Relaxed point defects in NaLiAl3SbTe4 (P1)

Each is one defect in a periodic cell, named by the atoms that it adds and removes. Nearby atoms may have rearranged, and its site needn't be the most stable one. Unless it was free, the lattice is the bulk crystal's, which may come from another functional.

Na in place of one Te atom (Al15Li5Na6Sb5Te19, charge +1), relaxed in r2SCAN+rVV10:
50
Lattice="3.7353 -8.7198 -6.5921 4.0953 -8.8576 6.9572 -10.4559 -5.8618 -0.2072" pbc="T T T"
Na -6.603 -14.505 -6.774
Te 0.994 -9.471 -5.952
Al -2.656 -12.818 -5.27
Te -5.197 -13.158 -4.503
Li -3.719 -10.126 -4.358
Al -6.957 -11.266 -3.798
Al 1.147 -11.118 -3.827
Sb -3.832 -17.588 -3.216
Sb -1.407 -11.639 -3.234
Sb 0.974 -6.094 -2.882
Li -5.298 -15.269 -2.71
Li 2.724 -15.117 -2.474
Te 0.036 -15.52 -2.24
Te -5.456 -9.887 -2.107
Te 2.464 -9.873 -1.944
Na -2.433 -9.141 -1.617
Al -6.704 -7.629 -1.547
Al -3.87 -19.448 -1.275
Al -1.393 -13.511 -1.344
Al 0.868 -8.058 -0.859
Te -9.059 -8.416 -0.747
Te -3.744 -14.399 -0.605
Te 1.322 -19.957 -0.326
Te 4.213 -14.466 -0.283
Na -0.116 -17.253 0.07
Na -2.375 -5.897 0.096
Na -5.127 -11.873 0.23
Na 2.818 -11.909 0.221
Te -5.396 -6.479 0.534
Te -0.122 -12.382 0.753
Te 2.399 -6.609 0.873
Te -2.824 -18.394 1.013
Al -0.589 -9.585 1.166
Al -3.752 -15.859 1.57
Al 1.571 -4.102 1.574
Te -3.297 -9.945 1.679
Al 4.06 -15.978 1.869
Te -0.974 -4.429 2.243
Te 4.161 -10.315 2.37
Te 1.461 -16.269 2.508
Al -5.092 -8.185 2.608
Al -0.021 -14.067 2.902
Al 2.77 -8.174 3.04
Sb -2.531 -14.619 3.539
Sb 0.236 -8.76 3.557
Li -3.514 -11.983 3.761
Li 4.021 -12.349 4.255
Te -6.12 -12.72 4.485
Te 1.328 -12.81 4.776
Al 0.045 -10.631 5.451

Na in place of one Te atom (Al15Li5Na6Sb5Te19, charge +3), relaxed in r2SCAN+rVV10:
50
Lattice="3.7353 -8.7198 -6.5921 4.0953 -8.8576 6.9572 -10.4559 -5.8618 -0.2072" pbc="T T T"
Te 1.097 -9.438 -5.935
Al -2.697 -12.904 -5.207
Te -5.243 -13.169 -4.505
Li -3.556 -10.099 -4.309
Te 2.783 -12.905 -4.08
Al -6.712 -11.006 -4.128
Al 1.059 -10.968 -3.787
Sb 1.182 -5.559 -3.398
Sb -3.917 -17.459 -3.178
Sb -1.439 -11.657 -3.207
Li -5.532 -15.217 -2.611
Li 2.667 -15.159 -2.61
Te 0.016 -15.506 -2.249
Te -5.418 -9.881 -2.131
Te 2.065 -9.688 -1.701
Al -6.725 -7.67 -1.572
Na -2.436 -9.19 -1.485
Al 1.676 -7.202 -1.503
Al -3.901 -19.413 -1.378
Al -1.463 -13.539 -1.348
Te -9.108 -8.382 -0.806
Te -3.831 -14.287 -0.614
Te 4.19 -14.481 -0.465
Te 1.332 -20.053 -0.271
Na 0.269 -17.225 0.065
Na 2.849 -11.933 0.126
Na -5.44 -11.915 0.252
Na -2.642 -5.546 0.542
Te -5.468 -6.554 0.552
Te -2.606 -18.223 0.717
Te -0.051 -12.633 0.833
Te 2.035 -6.504 0.961
Al -3.697 -15.828 1.487
Al 1.504 -3.881 1.592
Al 4.149 -15.924 1.71
Te -3.502 -10.075 1.664
Al -0.985 -10.492 2.064
Te 4.185 -10.345 2.238
Te 1.666 -16.342 2.633
Al -5.182 -8.158 2.689
Al 2.707 -8.327 2.944
Al 0.051 -14.267 3.036
Sb -2.508 -14.667 3.531
Sb 0.183 -8.869 3.708
Li -3.615 -12.113 3.841
Te -6.247 -12.727 4.31
Li 3.891 -12.135 4.261
Te 1.362 -12.914 4.886
Al 0.072 -10.752 5.613
Na -6.155 -14.548 6.666

Na in place of one Te atom (Al15Li5Na6Sb5Te19, charge -1), relaxed in r2SCAN+rVV10:
50
Lattice="3.7353 -8.7198 -6.5921 4.0953 -8.8576 6.9572 -10.4559 -5.8618 -0.2072" pbc="T T T"
Al -2.678 -12.962 -5.404
Te -5.341 -13.261 -5.008
Te 2.509 -12.719 -4.112
Al -6.848 -11.249 -4.06
Al 0.648 -10.551 -3.556
Na 3.668 -9.848 -3.588
Sb -1.718 -11.811 -3.255
Sb -4.049 -17.344 -3.177
Sb 1.246 -6.291 -3.111
Li -3.903 -14.547 -3.017
Li -2.824 -9.338 -2.763
Li 2.524 -15.024 -2.542
Te -5.404 -10.003 -2.224
Te -0.151 -15.619 -1.993
Al 1.443 -8.714 -1.716
Al -6.664 -7.814 -1.519
Al -4.186 -19.218 -1.296
Al -1.448 -13.464 -1.204
Te -1.127 -8.629 -0.769
Te -9.075 -8.509 -0.749
Te -3.855 -14.133 -0.38
Te 3.872 -14.067 -0.337
Na 2.739 -11.124 -0.168
Na -0.043 -17.661 0.215
Na -2.083 -5.894 0.217
Na -5.588 -11.73 0.278
Te -5.301 -6.645 0.54
Te -0.077 -12.367 0.834
Te 1.979 -6.479 0.832
Te -2.947 -18.262 0.891
Te 4.903 -18.243 0.888
Al -1.181 -9.927 1.463
Al -3.876 -15.809 1.633
Al 4.044 -15.785 1.658
Al 1.35 -4.074 1.711
Te -3.732 -10.296 2.156
Te 1.482 -16.187 2.305
Te 4.03 -10.218 2.489
Al -5.224 -8.217 2.748
Al 0 -14.117 2.93
Al 2.454 -8.058 2.876
Sb -0.017 -8.793 3.545
Sb -2.518 -14.74 3.61
Li -3.842 -12.338 4
Li 4.109 -12.565 4.184
Te -6.562 -12.543 4.415
Te 1.389 -12.877 4.794
Al 0.044 -10.692 5.365
Te -2.352 -11.47 6.115
Na 3.965 -8.973 6.404

Na in place of one Te atom (Al15Li5Na6Sb5Te19, charge -3), relaxed in r2SCAN+rVV10:
50
Lattice="3.7353 -8.7198 -6.5921 4.0953 -8.8576 6.9572 -10.4559 -5.8618 -0.2072" pbc="T T T"
Na 2.571 -8.976 -6.36
Na -0.829 -9.73 -5.623
Al -2.691 -12.787 -5.284
Te -5.311 -13.143 -4.846
Al 1.428 -10.996 -4.244
Al -6.746 -11.081 -4.026
Sb -1.286 -11.724 -3.32
Sb -3.975 -17.53 -3.245
Sb 1.217 -5.658 -3.135
Li -5.381 -15.137 -2.889
Li -2.672 -9.272 -2.859
Li 2.742 -15.37 -2.329
Te -5.354 -9.708 -2.246
Te -0.076 -15.633 -2.109
Te 2.522 -9.796 -1.911
Al -6.78 -7.624 -1.495
Al -1.491 -13.518 -1.428
Al 1.245 -7.624 -1.37
Al -4.113 -19.341 -1.317
Te -3.862 -14.378 -0.688
Te -1.241 -8.3 -0.696
Te -9.174 -8.206 -0.578
Te 3.976 -14.042 -0.279
Na 0.081 -17.837 -0.07
Na -5.053 -11.732 -0.084
Na -2.505 -5.65 0.138
Na 2.476 -11.609 0.427
Te -5.425 -6.545 0.583
Te -0.373 -12.438 0.749
Te -2.792 -18.24 0.801
Te 2.516 -6.514 0.783
Al -1.168 -9.874 1.408
Al -3.804 -15.824 1.501
Al 1.479 -4.134 1.57
Al 4.376 -15.923 1.66
Te 1.537 -16.22 2.032
Te -3.711 -10.285 2.147
Te 4.144 -10.233 2.427
Te -0.905 -4.661 2.424
Al -5.229 -8.206 2.694
Al -0.09 -14.289 2.755
Al 2.563 -8.152 2.93
Sb -2.615 -14.658 3.525
Sb 0.145 -9.039 3.506
Li -3.916 -12.278 4.116
Te 1.505 -13.147 4.428
Li 4.072 -12.165 4.38
Te -6.586 -12.867 4.727
Al 0.807 -10.816 5.495
Te -2.022 -11.597 6.028

Na in place of one Te atom (Al15Li5Na6Sb5Te19, charge +2, atomic moments summing to 0.3 μB), relaxed in r2SCAN+rVV10:
50
Lattice="3.7353 -8.7198 -6.5921 4.0953 -8.8576 6.9572 -10.4559 -5.8618 -0.2072" pbc="T T T"
Te 1.05 -9.455 -5.961
Al -2.697 -12.877 -5.215
Te -5.249 -13.154 -4.523
Li -3.532 -10.084 -4.296
Te 2.759 -12.94 -4.138
Al -6.715 -10.99 -4.136
Al 1.069 -10.972 -3.805
Sb 1.183 -5.575 -3.396
Sb -3.935 -17.458 -3.186
Sb -1.423 -11.668 -3.198
Li -5.493 -15.2 -2.63
Li 2.663 -15.161 -2.584
Te -0.003 -15.545 -2.279
Te -5.42 -9.883 -2.134
Te 2.171 -9.697 -1.758
Al -6.714 -7.654 -1.587
Al 1.731 -7.218 -1.511
Al -3.907 -19.408 -1.38
Na -2.412 -9.263 -1.377
Al -1.432 -13.564 -1.346
Te -9.103 -8.366 -0.812
Te -3.824 -14.271 -0.619
Te 4.18 -14.449 -0.44
Te 1.307 -20.019 -0.257
Na 0.288 -17.169 0.095
Na 2.837 -11.898 0.165
Na -5.417 -11.891 0.316
Na -2.637 -5.603 0.477
Te -5.49 -6.541 0.552
Te -2.608 -18.203 0.708
Te -0.031 -12.633 0.782
Te 2.062 -6.504 0.948
Al -3.695 -15.806 1.49
Te -3.502 -9.995 1.589
Al 1.494 -3.89 1.58
Al 4.141 -15.94 1.712
Te 4.195 -10.315 2.257
Al -1.125 -10.87 2.53
Te 1.675 -16.336 2.685
Al -5.188 -8.216 2.65
Al 0.048 -14.231 2.966
Al 2.697 -8.307 2.983
Sb -2.504 -14.641 3.524
Sb 0.17 -8.841 3.601
Li -3.56 -12.046 3.806
Te -6.216 -12.701 4.322
Li 3.884 -12.139 4.261
Te 1.337 -12.893 4.852
Al 0.015 -10.703 5.49
Na -6.215 -14.547 6.669

Na in place of one Te atom (Al15Li5Na6Sb5Te19, charge -2, atomic moments summing to 0.4 μB), relaxed in r2SCAN+rVV10:
50
Lattice="3.7353 -8.7198 -6.5921 4.0953 -8.8576 6.9572 -10.4559 -5.8618 -0.2072" pbc="T T T"
Na 2.705 -8.793 -6.071
Na -0.996 -9.561 -5.455
Al -2.696 -12.805 -5.258
Te -5.287 -13.072 -4.823
Al 1.139 -11.413 -4.62
Al -6.757 -11.02 -4.029
Sb -3.982 -17.598 -3.3
Sb -1.314 -11.724 -3.299
Sb 1.188 -5.566 -3.163
Li -5.308 -15.148 -2.959
Li -2.719 -9.243 -2.757
Te 2.424 -9.69 -2.735
Li 2.764 -15.396 -2.293
Te -5.399 -9.7 -2.182
Te -0.06 -15.606 -2.107
Al -6.826 -7.597 -1.495
Al 1.257 -7.645 -1.541
Al -4.106 -19.377 -1.338
Al -1.411 -13.488 -1.329
Te -3.823 -14.322 -0.707
Te -1.056 -8.575 -0.632
Te -9.236 -8.18 -0.61
Te 3.947 -13.939 -0.302
Na 2.504 -11.331 -0.24
Na 0.093 -17.735 -0.006
Na -5.088 -11.717 0.025
Na -2.482 -6.095 0.179
Te -5.47 -6.548 0.599
Te 2.487 -6.61 0.738
Te -2.784 -18.218 0.769
Te -0.195 -12.429 0.844
Al -3.828 -15.809 1.47
Al 1.488 -4.173 1.464
Al 4.312 -15.798 1.63
Al -1.028 -9.933 1.647
Te 1.494 -16.112 2.178
Te -3.64 -10.263 2.191
Te 4.056 -10.283 2.186
Te -0.913 -4.755 2.313
Al -5.225 -8.214 2.715
Al -0.104 -14.188 2.917
Al 2.599 -8.199 2.955
Sb -2.669 -14.623 3.534
Sb 0.264 -9.107 3.8
Li -3.897 -12.223 4.167
Li 4.005 -12.078 4.282
Te 1.528 -13.207 4.709
Te -6.55 -12.9 4.748
Al 0.792 -10.971 5.877
Te -1.97 -11.527 6.118

Na in place of one Sb atom (Al15Li5Na6Sb4Te20, charge +2), relaxed in r2SCAN+rVV10:
50
Lattice="3.7353 -8.7198 -6.5921 4.0953 -8.8576 6.9572 -10.4559 -5.8618 -0.2072" pbc="T T T"
Te 0.983 -9.424 -5.992
Te -5.323 -13.346 -4.65
Al -2.662 -13.244 -4.65
Al -6.658 -11.156 -4.046
Al 2.028 -10.749 -4.041
Na -2.142 -10.071 -3.636
Sb -3.915 -17.536 -3.252
Sb 1.257 -5.834 -3.221
Li -5.406 -15.277 -2.723
Li 2.64 -15.267 -2.566
Li -3.669 -7.368 -2.365
Te -0.061 -15.559 -2.246
Te -5.127 -9.932 -2.244
Al -1.81 -13.653 -1.968
Te 2.463 -9.887 -1.728
Al -6.59 -7.812 -1.575
Al -3.941 -19.397 -1.368
Al 1.085 -7.663 -1.334
Te -8.953 -8.597 -0.856
Te -1.355 -8.53 -0.796
Te -3.948 -14.385 -0.654
Te 4.122 -14.331 -0.501
Na 0.11 -17.716 -0.187
Te 1.581 -20.336 0.21
Na -5.203 -11.806 0.18
Na -2.475 -5.822 0.188
Te -0.44 -12.427 0.356
Na 2.539 -12.023 0.503
Te -5.368 -6.716 0.605
Te -2.724 -18.322 0.798
Te 2.339 -6.694 0.839
Al -1.199 -10.054 1.417
Al -3.76 -15.896 1.486
Al 1.671 -4.18 1.528
Al 4.141 -15.744 1.667
Te 1.509 -16.107 2.001
Te -0.901 -4.406 2.204
Te -3.618 -10.502 2.356
Te 4.157 -10.374 2.366
Al -0.12 -14.044 2.495
Al -5.119 -8.389 2.694
Al 2.6 -8.345 2.977
Sb -2.467 -14.772 3.5
Sb 0.065 -9.02 3.543
Li 3.964 -12.365 4.215
Te -6.372 -12.784 4.403
Li -3.6 -12.4 4.435
Te 1.293 -13.042 4.539
Al 0.031 -10.923 5.46
Na -6.171 -14.817 6.506

Na in place of one Sb atom (Al15Li5Na6Sb4Te20, charge -2), loosely relaxed in r2SCAN+rVV10:
50
Lattice="3.7353 -8.7198 -6.5921 4.0953 -8.8576 6.9572 -10.4559 -5.8618 -0.2072" pbc="T T T"
Te 0.716 -9.565 -5.771
Al -2.387 -12.994 -5.003
Te -5.152 -13.371 -4.747
Al -6.63 -11.311 -4.171
Al 0.82 -11.631 -3.61
Na -2.111 -10.028 -3.458
Sb -3.865 -17.59 -3.284
Sb 1.284 -5.913 -3.251
Li -5.351 -15.252 -2.701
Te -0.031 -15.25 -2.6
Li 2.734 -15.224 -2.618
Al -1.395 -12.839 -2.507
Te -5.205 -9.994 -2.355
Te 2.435 -9.949 -2.077
Li -3.663 -7.301 -2.034
Al -6.698 -7.913 -1.749
Al -3.94 -19.453 -1.384
Al 1.211 -7.793 -1.365
Te -9.02 -8.641 -0.866
Te -3.604 -14.486 -0.775
Te -1.261 -8.453 -0.638
Te 4.09 -14.285 -0.417
Na 0.017 -17.257 -0.271
Te 1.327 -20.109 -0.16
Na -4.896 -11.953 -0.02
Na -0.123 -0.307 0.134
Na 2.602 -11.754 0.293
Te -5.486 -6.812 0.333
Te -0.293 -12.433 0.722
Te -2.708 -18.375 0.752
Te 2.578 -6.751 0.767
Na -2.638 -5.997 0.758
Al -3.748 -15.864 1.355
Al -1.097 -10.061 1.518
Al 1.733 -4.259 1.497
Al 4.108 -15.867 1.673
Te 1.471 -16.05 2.2
Te -0.743 -4.444 2.239
Te -3.632 -10.392 2.257
Te 4.201 -10.445 2.437
Al -5.128 -8.257 2.583
Al -0.029 -13.919 2.845
Al 2.664 -8.373 2.941
Sb -2.496 -14.8 3.451
Sb 0.148 -8.96 3.585
Li 3.922 -12.499 4.249
Li -3.734 -12.413 4.224
Te -6.433 -12.963 4.599
Te 1.291 -13.016 4.976
Al -0.016 -10.758 5.564

Na in place of one Sb atom (Al15Li5Na6Sb4Te20, charge +1, atomic moments summing to 0.4 μB), relaxed in r2SCAN+rVV10:
50
Lattice="3.7353 -8.7198 -6.5921 4.0953 -8.8576 6.9572 -10.4559 -5.8618 -0.2072" pbc="T T T"
Te 0.998 -9.442 -5.974
Al -2.611 -13.217 -4.658
Te -5.275 -13.292 -4.617
Al -6.678 -11.14 -4.046
Al 1.268 -11.047 -3.777
Na -2.038 -10.114 -3.648
Sb -3.89 -17.56 -3.256
Sb 1.237 -5.846 -3.24
Li -5.371 -15.295 -2.767
Li 2.667 -15.259 -2.641
Te -5.127 -9.902 -2.267
Li -3.603 -7.372 -2.332
Te -0.035 -15.599 -2.244
Al -1.731 -13.628 -2.012
Te 2.516 -9.837 -1.843
Al -6.582 -7.788 -1.578
Al -3.959 -19.422 -1.376
Al 1.122 -7.696 -1.347
Te -8.951 -8.568 -0.863
Te -1.335 -8.558 -0.816
Te -3.893 -14.361 -0.694
Te 4.089 -14.317 -0.504
Na -10.31 -5.989 -0.293
Na 0.103 -17.706 -0.117
Na -5.233 -11.806 0.121
Te 1.581 -20.336 0.186
Na -2.396 -5.864 0.201
Te -0.385 -12.435 0.36
Na 2.58 -11.885 0.379
Te -5.334 -6.707 0.598
Te -2.743 -18.315 0.786
Te 2.314 -6.656 0.843
Al -1.177 -10.068 1.401
Al -3.735 -15.858 1.461
Al 1.591 -4.137 1.545
Al 4.163 -15.805 1.626
Te 1.525 -16.101 2.037
Te -0.952 -4.386 2.237
Te -3.615 -10.526 2.305
Te 4.187 -10.353 2.354
Al -0.072 -14.021 2.529
Al -5.101 -8.404 2.676
Al 2.606 -8.335 2.961
Sb -2.445 -14.75 3.489
Sb 0.076 -9.026 3.525
Li 3.981 -12.358 4.205
Li -3.623 -12.399 4.416
Te -6.388 -12.843 4.477
Te 1.306 -13.005 4.586
Al 0.064 -10.849 5.519

Na in place of one Sb atom (Al15Li5Na6Sb4Te20, charge -1, atomic moments summing to 0.3 μB), loosely relaxed in r2SCAN+rVV10:
50
Lattice="3.7353 -8.7198 -6.5921 4.0953 -8.8576 6.9572 -10.4559 -5.8618 -0.2072" pbc="T T T"
Te 0.763 -9.562 -5.78
Al -2.591 -13.054 -5.228
Te -5.196 -13.4 -4.692
Al -6.64 -11.273 -4.153
Al 1.177 -11.344 -3.691
Na -2.236 -10.042 -3.553
Al -0.911 -12.785 -3.287
Sb -3.883 -17.573 -3.23
Sb 1.288 -5.915 -3.209
Li -5.267 -15.244 -2.614
Te -0.055 -15.221 -2.602
Li 2.693 -15.186 -2.573
Te -5.211 -10.02 -2.296
Li -3.602 -7.402 -2.066
Te 2.539 -9.906 -1.947
Al -6.713 -7.926 -1.736
Al -3.944 -19.437 -1.329
Al 1.181 -7.776 -1.317
Te -9.029 -8.675 -0.859
Te -3.578 -14.521 -0.696
Te -1.268 -8.554 -0.672
Te 4.087 -14.3 -0.385
Te 1.281 -20.085 -0.21
Na -0.037 -17.217 -0.248
Na -4.957 -12.033 0.034
Na -0.065 -0.288 0.043
Te -5.513 -6.803 0.343
Na 2.59 -11.806 0.387
Te -0.321 -12.43 0.732
Te -2.736 -18.34 0.806
Te 2.514 -6.747 0.813
Na -2.61 -6.124 0.754
Al -3.831 -15.831 1.421
Al 1.756 -4.234 1.527
Al -1.096 -10.076 1.563
Al 4.094 -15.847 1.726
Te 1.461 -16.064 2.207
Te -3.657 -10.373 2.238
Te -0.748 -4.444 2.206
Te 4.145 -10.442 2.531
Al -5.156 -8.254 2.597
Al -0.056 -13.927 2.847
Al 2.622 -8.356 2.997
Sb -2.504 -14.81 3.487
Sb 0.105 -8.941 3.647
Li -3.758 -12.412 4.149
Li 3.886 -12.522 4.282
Te -6.425 -12.913 4.592
Te 1.263 -13.074 5.004
Al -0.011 -10.813 5.563

Na in place of one Al atom (Al14Li5Na6Sb5Te20, charge -1, atomic moments summing to 0.4 μB), relaxed in r2SCAN+rVV10:
50
Lattice="3.7353 -8.7198 -6.5921 4.0953 -8.8576 6.9572 -10.4559 -5.8618 -0.2072" pbc="T T T"
Te 0.651 -9.384 -5.943
Al -2.847 -12.942 -5.424
Te -5.4 -13.266 -4.87
Al -6.748 -11.125 -4.126
Na 1.065 -11.157 -3.537
Sb -3.97 -17.5 -3.284
Sb -1.94 -11.826 -3.221
Sb 1.238 -5.89 -3.231
Li -5.238 -15.109 -2.856
Li -2.565 -9.168 -2.901
Li 2.659 -15.102 -2.626
Te -5.229 -9.806 -2.399
Te -0.043 -15.579 -2.141
Te 2.835 -9.797 -1.712
Al -6.6 -7.705 -1.581
Al -4.078 -19.306 -1.369
Al -1.571 -13.636 -1.32
Al 1.415 -7.754 -1.325
Te -8.917 -8.542 -0.789
Te -1.07 -8.476 -0.74
Te -3.909 -14.416 -0.563
Te 3.963 -14.108 -0.421
Na -5.044 -11.713 -0.126
Na -2.423 -5.919 -0.05
Na -0.224 -0.318 -0.105
Na 0.042 -17.526 0.154
Te -5.368 -6.563 0.543
Na 2.602 -11.625 0.564
Te -0.298 -12.406 0.733
Te -2.826 -18.252 0.78
Te 2.6 -6.574 0.816
Al -1.142 -9.912 1.433
Al -3.793 -15.86 1.596
Al 4.092 -15.757 1.605
Al 1.547 -4.219 1.559
Te -0.92 -4.569 2.047
Te -3.684 -10.262 2.082
Te 1.51 -16.012 2.253
Te 4.196 -10.3 2.658
Al -5.21 -8.208 2.696
Al -0.047 -14.012 2.895
Al 2.62 -8.195 2.944
Sb -2.529 -14.656 3.549
Sb 0.082 -8.803 3.473
Li -3.91 -12.294 3.942
Li 4.03 -12.43 4.359
Te -6.52 -12.777 4.622
Te 1.323 -12.733 4.727
Al -0.026 -10.581 5.427
Te -2.443 -11.435 6.083

Li in place of one Te atom (Al15Li6Na5Sb5Te19, charge +1), relaxed in r2SCAN+rVV10:
50
Lattice="3.7353 -8.7198 -6.5921 4.0953 -8.8576 6.9572 -10.4559 -5.8618 -0.2072" pbc="T T T"
Na -6.595 -14.506 -6.778
Te 0.988 -9.445 -5.962
Al -2.649 -12.787 -5.236
Te -5.203 -13.133 -4.496
Li -3.823 -10.175 -4.462
Al 1.132 -11.093 -3.829
Al -6.927 -11.227 -3.747
Sb -3.863 -17.568 -3.18
Sb -1.427 -11.573 -3.19
Sb 0.98 -6.05 -2.874
Li -5.306 -15.234 -2.674
Li 2.71 -15.076 -2.475
Te 0.011 -15.469 -2.219
Te -5.367 -9.843 -2.073
Li -2.488 -9.162 -2.085
Te 2.439 -9.839 -1.947
Al -6.659 -7.6 -1.512
Al -1.412 -13.466 -1.309
Al -3.879 -19.427 -1.239
Al 0.815 -8.037 -0.874
Te -9.016 -8.412 -0.737
Te -3.761 -14.355 -0.571
Te 1.308 -19.934 -0.303
Te 4.193 -14.431 -0.272
Na -2.35 -5.992 0.031
Na -0.123 -17.205 0.076
Na 2.819 -11.857 0.225
Na -5.159 -11.828 0.274
Te -5.382 -6.442 0.578
Te -0.127 -12.354 0.77
Te 2.36 -6.595 0.873
Te -2.818 -18.364 1.052
Al -0.675 -9.556 1.136
Al -3.757 -15.823 1.6
Al 1.549 -4.091 1.6
Te -3.341 -9.941 1.762
Al 4.076 -15.952 1.874
Te -1.019 -4.417 2.198
Te 4.156 -10.289 2.395
Te 1.475 -16.261 2.545
Al -5.118 -8.163 2.65
Al -0.017 -14.035 2.927
Al 2.732 -8.156 3.041
Sb 0.193 -8.738 3.532
Sb -2.522 -14.595 3.567
Li -3.539 -11.969 3.799
Li 4.016 -12.318 4.283
Te -6.159 -12.708 4.496
Te 1.324 -12.784 4.804
Al 0.023 -10.599 5.44

Li in place of one Te atom (Al15Li6Na5Sb5Te19, charge +3), relaxed in r2SCAN+rVV10:
50
Lattice="3.7353 -8.7198 -6.5921 4.0953 -8.8576 6.9572 -10.4559 -5.8618 -0.2072" pbc="T T T"
Te 0.953 -9.444 -6.001
Al -2.714 -13.002 -5.3
Te -5.366 -13.223 -4.869
Al 0.572 -11.442 -4.345
Al -6.646 -11.053 -4.05
Li 2.633 -8.413 -3.955
Te 2.683 -12.786 -3.874
Sb 1.302 -5.993 -3.289
Sb -1.702 -11.769 -3.166
Sb -3.998 -17.48 -3.092
Li -4.447 -14.84 -2.878
Li -2.809 -9.266 -2.758
Li 2.603 -15.245 -2.437
Te -0.055 -15.59 -2.094
Te -5.328 -10.004 -2.083
Al -6.663 -7.82 -1.518
Al -4.052 -19.429 -1.288
Al -1.368 -13.538 -1.174
Al 0.845 -7.105 -1.019
Te -9.1 -8.624 -0.898
Te -1.134 -8.639 -0.638
Te -3.774 -14.176 -0.423
Na 2.709 -11.577 -0.396
Te 4.021 -14.31 -0.329
Na 0.045 -17.672 0.005
Na -5.353 -11.791 0.347
Te -5.469 -6.688 0.632
Na -2.467 -6.062 0.61
Te -2.805 -18.285 0.816
Te -0.028 -12.431 0.893
Te 2.188 -6.419 1.061
Al -3.81 -15.868 1.563
Al -1.092 -10.048 1.625
Al 1.434 -3.862 1.648
Al 3.919 -15.887 1.72
Te 4.024 -10.348 2.125
Te -3.635 -10.309 2.226
Te 1.419 -16.279 2.269
Al -5.207 -8.276 2.798
Al -0.012 -14.192 2.995
Al 2.577 -8.33 2.996
Sb -2.544 -14.791 3.598
Sb 0.103 -8.926 3.668
Li -3.703 -12.36 4.042
Li 3.92 -12.389 3.994
Te -6.402 -12.707 4.352
Te 1.441 -13.116 4.948
Al 0.106 -10.923 5.386
Te -2.289 -11.531 6.217
Na -6.208 -14.847 6.302

Li in place of one Te atom (Al15Li6Na5Sb5Te19, charge -1), relaxed in r2SCAN+rVV10:
50
Lattice="3.7353 -8.7198 -6.5921 4.0953 -8.8576 6.9572 -10.4559 -5.8618 -0.2072" pbc="T T T"
Al -2.62 -13.015 -5.294
Te -5.292 -13.339 -4.782
Li 2.593 -8.503 -4.163
Te 2.546 -12.737 -4.108
Al -6.77 -11.219 -4.065
Al 0.854 -10.597 -3.561
Sb -1.577 -11.745 -3.252
Sb -4.047 -17.305 -3.123
Sb 1.297 -6.261 -3.113
Li -2.743 -9.335 -2.7
Li 2.555 -15.067 -2.579
Li -5.473 -14.946 -2.422
Te -5.339 -10.002 -2.209
Te -0.094 -15.635 -1.999
Al 1.64 -8.692 -1.677
Al -6.613 -7.819 -1.507
Al -4.107 -19.271 -1.339
Al -1.417 -13.486 -1.277
Te -0.947 -8.666 -0.758
Te -9.017 -8.568 -0.785
Te -3.808 -14.154 -0.426
Te 3.95 -14.156 -0.379
Na 2.789 -11.29 -0.317
Na 0.011 -17.668 0.205
Na -5.536 -11.753 0.28
Na -2.029 -5.958 0.254
Te -5.26 -6.664 0.564
Te -0.059 -12.42 0.818
Te -2.892 -18.283 0.866
Te 4.92 -18.269 0.863
Te 2.026 -6.432 0.915
Al -1.125 -9.978 1.465
Al -3.84 -15.811 1.599
Al 4.068 -15.804 1.653
Al 1.375 -4.003 1.757
Te -3.694 -10.284 2.14
Te 1.527 -16.22 2.326
Te 4.043 -10.262 2.37
Al -5.222 -8.21 2.78
Al 0.027 -14.149 2.917
Al 2.503 -8.103 2.887
Sb -2.491 -14.766 3.599
Sb 0.022 -8.846 3.552
Li -3.773 -12.336 3.98
Li 4.1 -12.505 4.136
Te -6.483 -12.628 4.433
Te 1.409 -12.929 4.81
Al 0.026 -10.767 5.349
Te -2.356 -11.531 6.181
Na 4.122 -9.011 6.484

Li in place of one Te atom (Al15Li6Na5Sb5Te19, charge -3), relaxed in r2SCAN+rVV10:
50
Lattice="3.7353 -8.7198 -6.5921 4.0953 -8.8576 6.9572 -10.4559 -5.8618 -0.2072" pbc="T T T"
Li -0.559 -9.796 -5.649
Al -2.659 -12.771 -5.274
Te -5.272 -13.165 -4.849
Al 1.406 -10.849 -4.19
Al -6.732 -11.111 -4.054
Sb -3.973 -17.52 -3.251
Sb -1.253 -11.674 -3.347
Sb 1.233 -5.807 -3.246
Li -5.393 -15.135 -2.861
Li -2.655 -9.288 -2.896
Li 2.726 -15.277 -2.432
Te -5.344 -9.746 -2.257
Te -0.072 -15.588 -2.128
Te 2.537 -9.866 -1.813
Al -6.743 -7.634 -1.522
Al -1.482 -13.47 -1.447
Al 1.262 -7.662 -1.367
Al -4.103 -19.345 -1.325
Te -3.85 -14.353 -0.688
Te -9.143 -8.254 -0.657
Te -1.239 -8.3 -0.7
Te 3.998 -14.122 -0.303
Na 0.084 -17.754 -0.067
Na -5.059 -11.724 -0.034
Na -2.502 -5.629 0.079
Na 6.71 -17.891 0.509
Na 2.523 -11.715 0.545
Te -5.414 -6.538 0.567
Te -0.366 -12.429 0.748
Te -2.79 -18.233 0.795
Te 2.501 -6.501 0.78
Al -1.151 -9.87 1.406
Al -3.773 -15.796 1.504
Al 4.313 -16.108 1.577
Al 1.478 -4.105 1.553
Te 1.549 -16.251 2.052
Te -3.693 -10.267 2.168
Te -0.943 -4.54 2.355
Te 4.184 -10.217 2.457
Al -5.222 -8.186 2.691
Al -0.041 -14.278 2.77
Al 2.576 -8.148 2.925
Sb -2.571 -14.64 3.532
Sb 0.137 -8.976 3.496
Li -3.862 -12.255 4.153
Li 4.136 -12.291 4.288
Te 1.498 -13.025 4.428
Te -6.55 -12.857 4.705
Al 0.697 -10.721 5.534
Te -2.016 -11.486 6.101
